Relaxed crystal structures

Cu6ZnSn (P-6m2), relaxed in PBEsol:
{"group": "P-6m2", "cell": {"a": 5.275, "c": 4.25}, "sites": [["Sn", "1c", "1/3", "2/3", 0], ["Zn", "1f", "2/3", "1/3", 0.5], ["Cu", "3j", 0.8342, 0.1658, 0], ["Cu", "3k", 0.1584, 0.8416, 0.5]]}

Cu6ZnGa (Fm-3m), relaxed in r2SCAN:
{"group": "Fm-3m", "cell": {"a": 7.27}, "sites": [["Ga", "4a", 0, 0, 0], ["Zn", "4b", 0.5, 0.5, 0.5], ["Cu", "24d", 0, 0.25, 0.25]]}

Cu6GaAl (P-6m2), relaxed in r2SCAN:
{"group": "P-6m2", "cell": {"a": 5.163, "c": 4.179}, "sites": [["Al", "1c", "1/3", "2/3", 0], ["Ga", "1f", "2/3", "1/3", 0.5], ["Cu", "3j", 0.835, 0.165, 0], ["Cu", "3k", 0.1659, 0.8341, 0.5]]}
